Relaxed surfaces of UO2F2 (R-3m)

Miller indices refer to the conventional cell with roughly a = 4.2 Å, c = 15.8 Å. A slab's termination, or an adsorbate's site, needn't be the most stable one. Unless it was free, the lattice is the bulk crystal's, which may come from another functional.

A (0001) slab (6 F, 6 O and 3 U atoms), relaxed in r2SCAN+rVV10:
15
Lattice="4.2078 0 0 -2.1039 3.6441 0 0 0 28.9117" pbc="T T F"
O 0 0 7.682
U 0 0 9.43
F 2.104 1.215 9.449
F 0 2.429 9.415
O 0 0 11.178
O 0 2.429 12.708
F 2.104 1.215 14.417
F 0 0 14.495
U 0 2.429 14.456
O 0 2.429 16.204
O 2.104 1.215 17.734
F 0 0 19.462
U 2.104 1.215 19.482
F 0 2.429 19.497
O 2.104 1.215 21.23

A (0001) slab (10 F, 10 O and 5 U atoms), relaxed in r2SCAN+rVV10 with the first 9 atoms held:
25
Lattice="4.2078 0 0 -2.1039 3.6441 0 0 0 38.9078" pbc="T T F"
F 0 0 14.497
O 0 2.429 16.204
O 2.104 1.215 17.706
F 0 0 19.413
U 2.104 1.215 19.454
F 0 2.429 19.495
O 2.104 1.215 21.202
O 0 0 22.704
F 0 2.429 24.411
O 0 0 7.682
U 0 0 9.43
F 2.104 1.215 9.449
F 0 2.429 9.415
O 0 0 11.178
O 0 2.429 12.708
F 2.104 1.215 14.417
U 0 2.429 14.456
U 0 0 24.452
F 2.104 1.215 24.491
O 0 0 26.2
O 0 2.429 27.73
F 0 0 29.493
F 2.104 1.215 29.458
U 0 2.429 29.478
O 0 2.429 31.226
